Relaxed crystal structures

Ta5N6 (P63/mcm), relaxed in PBEsol:
{"group": "P6_3/mcm", "cell": {"a": 5.168, "c": 10.342}, "sites": [["Ta", "4d", "1/3", "2/3", 0], ["Ta", "6g", 0.3248, 0, 0.25], ["N", "12k", 0.3386, 0, 0.622]]}
